Relaxed structures: V3Mo3Sn2

One point defect at a time was put into V3Mo3Sn2: V vacancy; Mo vacancy; Mo-on-Sn antisite. The perfect cell has 32 atoms. Its lattice was held, and the atoms relaxed.

V3Mo3Sn2 (R32), relaxed in r2SCAN:
{"group": "R32", "cell": {"a": 7.095, "c": 8.636}, "sites": [["Mo", "9e", 0, 0.7555, 0.5], ["Sn", "6c", 0, 0, 0.2388], ["V", "9d", 0, 0.2586, 0]]}

V3Mo3Sn2 (R32), relaxed in PBEsol:
{"group": "R32", "cell": {"a": 7.051, "c": 8.579}, "sites": [["Mo", "9e", 0, 0.7557, 0.5], ["Sn", "6c", 0, 0, 0.2386], ["V", "9d", 0, 0.2588, 0]]}

A neutral V vacancy in V3Mo3Sn2 (R32), 32-atom cell, relaxed in r2SCAN:
{"group": "C2", "cell": {"a": 10.013, "b": 14.19, "c": 8.636, "beta": 125.1}, "sites": [["Mo", "2a", 0, 0.1228, 0], ["Mo", "2a", 0, 0.6238, 0], ["Mo", "4c", 0.0683, 0.1876, 0.3759], ["Mo", "4c", 0.0713, 0.6872, 0.3747], ["Mo", "4c", 0.176, 0.4407, 0.1187], ["Mo", "4c", 0.1803, 0.9401, 0.1195], ["Mo", "4c", 0.2493, 0.3714, 0.498], ["Sn", "4c", 0.0026, 0.9957, 0.7307], ["Sn", "4c", 0.0031, 0.4994, 0.7375], ["Sn", "4c", 0.2384, 0.7534, 0.7535], ["Sn", "4c", 0.244, 0.2513, 0.7594], ["V", "2b", 0, 0.3714, 0.5], ["V", "4c", 0.0498, 0.812, 0.8741], ["V", "4c", 0.0514, 0.3135, 0.8718], ["V", "4c", 0.1987, 0.5654, 0.6321], ["V", "4c", 0.2047, 0.0672, 0.6357], ["V", "4c", 0.2481, 0.1206, 0]]}

A neutral V vacancy in V3Mo3Sn2 (R32), 32-atom cell, relaxed in PBEsol:
{"group": "C2", "cell": {"a": 9.95, "b": 14.102, "c": 8.579, "beta": 125.09}, "sites": [["Mo", "2a", 0, 0.1224, 0], ["Mo", "2a", 0, 0.6237, 0], ["Mo", "4c", 0.0681, 0.1875, 0.3755], ["Mo", "4c", 0.0711, 0.6876, 0.3754], ["Mo", "4c", 0.176, 0.4408, 0.1186], ["Mo", "4c", 0.1798, 0.9401, 0.1193], ["Mo", "4c", 0.2488, 0.3713, 0.4976], ["Sn", "4c", 0.0024, 0.9951, 0.7295], ["Sn", "4c", 0.0033, 0.4996, 0.7374], ["Sn", "4c", 0.239, 0.7536, 0.7539], ["Sn", "4c", 0.2442, 0.2513, 0.7592], ["V", "2b", 0, 0.3714, 0.5], ["V", "4c", 0.0504, 0.812, 0.8744], ["V", "4c", 0.0519, 0.3136, 0.8718], ["V", "4c", 0.1992, 0.5655, 0.632], ["V", "4c", 0.2044, 0.0673, 0.6357], ["V", "4c", 0.2477, 0.1206, 0.9995]]}

A neutral Mo vacancy in V3Mo3Sn2 (R32), 32-atom cell, relaxed in r2SCAN:
{"group": "C2", "cell": {"a": 10.013, "b": 14.19, "c": 8.636, "beta": 125.1}, "sites": [["Mo", "2b", 0, 0.6224, 0.5], ["Mo", "4c", 0.0621, 0.191, 0.8805], ["Mo", "4c", 0.0636, 0.6905, 0.8803], ["Mo", "4c", 0.188, 0.4381, 0.6251], ["Mo", "4c", 0.1933, 0.9368, 0.6269], ["Mo", "4c", 0.2468, 0.8726, 0], ["Sn", "4c", 0.0043, 0.0044, 0.7494], ["Sn", "4c", 0.0061, 0.5012, 0.7615], ["Sn", "4c", 0.2342, 0.2447, 0.7271], ["Sn", "4c", 0.2449, 0.7493, 0.7397], ["V", "2a", 0, 0.3713, 0], ["V", "2a", 0, 0.8713, 0], ["V", "4c", 0.0597, 0.8152, 0.3682], ["V", "4c", 0.0609, 0.3181, 0.3618], ["V", "4c", 0.1849, 0.5625, 0.1268], ["V", "4c", 0.1863, 0.0624, 0.1276], ["V", "4c", 0.2467, 0.6195, 0.5012]]}

A neutral Mo vacancy in V3Mo3Sn2 (R32), 32-atom cell, relaxed in PBEsol:
{"group": "C2", "cell": {"a": 9.95, "b": 14.102, "c": 8.579, "beta": 125.09}, "sites": [["Mo", "2b", 0, 0.6223, 0.5], ["Mo", "4c", 0.0623, 0.1911, 0.8813], ["Mo", "4c", 0.0636, 0.6904, 0.8806], ["Mo", "4c", 0.1882, 0.4376, 0.6254], ["Mo", "4c", 0.1914, 0.9373, 0.6255], ["Mo", "4c", 0.2468, 0.8726, 0.0004], ["Sn", "4c", 0.004, 0.0048, 0.7501], ["Sn", "4c", 0.0053, 0.501, 0.7609], ["Sn", "4c", 0.2333, 0.2439, 0.7262], ["Sn", "4c", 0.2444, 0.7497, 0.739], ["V", "2a", 0, 0.3714, 0], ["V", "2a", 0, 0.8708, 0], ["V", "4c", 0.0607, 0.8155, 0.3681], ["V", "4c", 0.0609, 0.318, 0.3626], ["V", "4c", 0.1847, 0.5623, 0.126], ["V", "4c", 0.1869, 0.0628, 0.1276], ["V", "4c", 0.2464, 0.6195, 0.5014]]}

A neutral Mo-on-Sn antisite in V3Mo3Sn2 (R32), 32-atom cell, relaxed in r2SCAN:
{"group": "R3", "cell": {"a": 14.19, "c": 8.636}, "sites": [["Mo", "3a", 0, 0, 0.2429], ["Mo", "9b", 0.0018, 0.1231, 0.4972], ["Mo", "9b", 0.0441, 0.2099, 0.8351], ["Mo", "9b", 0.0459, 0.7108, 0.8326], ["Mo", "9b", 0.17, 0.4599, 0.8336], ["Sn", "3a", 0, 0, 0.7585], ["Sn", "9b", 0.1667, 0.3337, 0.0932], ["Sn", "9b", 0.1676, 0.8321, 0.573], ["V", "9b", 0.0008, 0.8756, 0.0055], ["V", "9b", 0.0026, 0.3737, 0.0001], ["V", "9b", 0.0381, 0.836, 0.3332], ["V", "9b", 0.1664, 0.7024, 0.3294]]}

A neutral Mo-on-Sn antisite in V3Mo3Sn2 (R32), 32-atom cell, relaxed in PBEsol:
{"group": "R3", "cell": {"a": 14.102, "c": 8.579}, "sites": [["Mo", "3a", 0, 0, 0.2432], ["Mo", "9b", 0.0016, 0.1228, 0.4972], ["Mo", "9b", 0.0443, 0.2102, 0.8346], ["Mo", "9b", 0.0459, 0.7109, 0.8327], ["Mo", "9b", 0.1702, 0.4601, 0.8338], ["Sn", "3a", 0, 0, 0.7588], ["Sn", "9b", 0.1667, 0.3337, 0.0934], ["Sn", "9b", 0.1676, 0.832, 0.5727], ["V", "9b", 0.0011, 0.8758, 0.0058], ["V", "9b", 0.0023, 0.3734, 0.0002], ["V", "9b", 0.0378, 0.8359, 0.3327], ["V", "9b", 0.1663, 0.7023, 0.3295]]}
